Relaxed structures: Pm-3m Ba3SnO(111) on Im-3m Mo(111)

1 cell of Ba3SnO(111) on 3 of Mo(111), with [1-10] along [1-21]; the film is strained by +0.3% and +0.3% in the plane and −0.1% along its normal. The learned potential PET-MAD placed the film on the substrate, for up to three pairs of terminations. DFT then relaxed up to 6 Å on each side of the interface, with the rest of the substrate held and the rest of the film rigid, and the same atoms of each slab alone.

The interface (12 Ba, 39 Mo, 4 O and 4 Sn atoms), relaxed in r2SCAN+rVV10:
59
Lattice="0 7.713 0 -6.6797 -3.8565 0 0 0 36" pbc="T T F"
Mo -4.448 -0.006 6.519
Mo -6.674 3.851 6.519
Mo -2.221 3.851 6.519
Mo -6.676 1.283 7.239
Mo -2.222 1.283 7.239
Mo -4.449 5.139 7.239
Mo -6.676 -1.289 7.963
Mo -4.45 2.567 7.963
Mo -2.223 6.424 7.963
Mo -4.45 -0.003 8.958
Mo -6.677 3.853 8.958
Mo -2.224 3.853 8.958
Mo -6.678 1.284 9.854
Mo -2.224 1.284 9.854
Mo -4.451 5.141 9.854
Mo -6.678 -1.287 10.745
Mo -4.452 2.57 10.745
Mo -2.225 6.426 10.745
Mo -4.453 0 11.701
Mo 0 0 11.701
Mo -2.227 3.857 11.701
Mo -4.455 -2.565 12.605
Mo -2.224 1.284 12.606
Mo -0.006 5.14 12.605
Mo -2.228 -1.285 13.502
Mo -4.456 2.572 13.482
Mo -0.001 2.571 13.507
Mo -4.452 0.002 14.421
Mo -2.23 3.856 14.422
Mo 0 7.711 14.422
Mo -4.449 -2.543 15.327
Mo -2.2 1.268 15.327
Mo -0.023 5.125 15.327
Mo -6.676 -1.287 16.211
Mo -4.451 2.57 16.161
Mo -2.224 6.423 16.213
Mo -4.451 0.088 16.913
Mo -6.603 3.811 16.911
Mo -2.301 3.812 16.913
Sn -4.454 2.567 18.99
Ba -4.48 -1.792 19.332
Ba -1.534 0.919 19.334
Ba -0.668 4.728 19.343
O -6.678 -1.293 20.876
Sn -2.224 6.418 22.341
Ba -5.753 -3.32 22.473
Ba -5.391 0.5 22.483
Ba -2.198 2.768 22.483
O -4.453 2.559 23.958
Sn -6.676 -1.296 25.444
Ba -3.329 0.626 25.579
Ba -3.325 4.504 25.579
Ba -0.016 6.418 25.583
O -2.228 6.42 27.029
Sn -4.453 2.568 28.452
Ba -4.459 -1.282 28.855
Ba -1.1 0.646 28.862
Ba -1.116 4.496 28.869
O -0.003 2.575 29.54

The strained slab of Pm-3m Ba3SnO(111) alone (12 Ba, 4 O and 4 Sn atoms), relaxed in r2SCAN+rVV10:
20
Lattice="0 7.713 0 -6.6797 -3.8565 0 0 0 24" pbc="T T F"
Ba -4.493 -1.205 6.882
Ba -1.014 0.6 6.879
Ba -1.188 4.395 6.879
Sn -4.449 2.558 6.962
O -0.002 2.551 8.182
Sn -2.228 6.408 9.688
Ba -5.588 0.674 10.035
Ba -2.248 2.515 10.034
Ba -5.52 4.487 10.036
O -4.453 2.558 11.519
Sn -6.676 -1.298 13.005
Ba -3.329 0.624 13.14
Ba -3.325 4.503 13.14
Ba -0.016 6.417 13.143
O -2.228 6.419 14.59
Sn -4.453 2.566 16.012
Ba -4.459 -1.284 16.416
Ba -1.1 0.644 16.423
Ba -1.116 4.495 16.43
O -0.003 2.573 17.1

The interface (12 Ba, 39 Mo, 4 O and 4 Sn atoms), relaxed in r2SCAN+rVV10:
59
Lattice="0 7.713 0 -6.6797 -3.8565 0 0 0 35.84" pbc="T T F"
Mo -4.448 -0.006 6.668
Mo -6.674 3.851 6.668
Mo -2.221 3.851 6.668
Mo -6.676 1.283 7.387
Mo -2.222 1.283 7.387
Mo -4.449 5.139 7.387
Mo -6.676 -1.289 8.112
Mo -4.45 2.567 8.112
Mo -2.223 6.424 8.112
Mo -4.45 -0.003 9.106
Mo -6.677 3.853 9.106
Mo -2.224 3.853 9.106
Mo -6.678 1.284 10.002
Mo -2.224 1.284 10.002
Mo -4.451 5.141 10.002
Mo -6.678 -1.287 10.894
Mo -4.452 2.57 10.894
Mo -2.225 6.426 10.894
Mo -4.453 0 11.849
Mo 0 0 11.849
Mo -2.227 3.857 11.849
Mo -2.223 1.293 12.749
Mo -0.009 5.144 12.749
Mo -4.453 5.137 12.75
Mo -4.46 2.579 13.657
Mo -0.003 2.562 13.657
Mo -2.217 6.431 13.658
Mo -4.454 0.002 14.469
Mo -0.002 0 14.544
Mo -2.227 3.858 14.539
Mo -4.486 -2.536 15.525
Mo -2.241 1.238 15.527
Mo -6.633 1.302 15.526
Mo -6.672 -1.307 16.311
Mo -2.21 -1.272 16.313
Mo -4.473 2.581 16.312
Mo -2.22 3.851 16.925
Mo -4.451 0.003 17.06
Mo -6.677 -3.854 17.18
O -4.457 0.006 18.956
Ba -2.917 1.812 19.647
Ba -0.114 4.31 19.628
Ba -3.67 5.476 19.63
Sn -0.004 0.016 20.044
O -2.23 3.877 21.494
Ba -0.95 2.067 22.893
Ba -4.439 3.688 22.897
Ba -1.292 5.897 22.888
Sn -4.454 0.03 23.167
O -0.004 0.025 24.565
Ba -5.575 -1.918 26.077
Ba -2.204 0.024 26.076
Ba -5.577 1.972 26.072
Sn -2.226 3.884 26.302
O -4.457 0.022 27.936
Sn -6.678 -3.831 29.116
Ba -3.346 -1.9 29.185
Ba -6.673 0.03 29.19
Ba -3.341 1.944 29.181

The strained slab of Pm-3m Ba3SnO(111) alone (12 Ba, 4 O and 4 Sn atoms), relaxed in r2SCAN+rVV10:
20
Lattice="0 7.713 0 -6.6797 -3.8565 0 0 0 24" pbc="T T F"
O -4.319 -0.255 6.892
Ba -3.275 5.461 7.15
Ba -6.523 -0.097 7.716
Ba -3.203 1.638 7.756
Sn -6.629 3.8 7.971
O -2.211 3.839 9.345
Ba -4.457 3.904 10.736
Ba -1.194 5.852 10.73
Ba -1.102 2.016 10.898
Sn -4.478 0.067 11.086
O -0.008 0.032 12.484
Ba -5.579 -1.911 13.996
Ba -2.208 0.031 13.995
Ba -5.581 1.978 13.991
Sn -2.23 3.89 14.221
O -4.46 0.029 15.855
Sn -0.003 0.032 17.035
Ba -3.35 -1.894 17.104
Ba -6.676 0.037 17.109
Ba -3.345 1.951 17.1
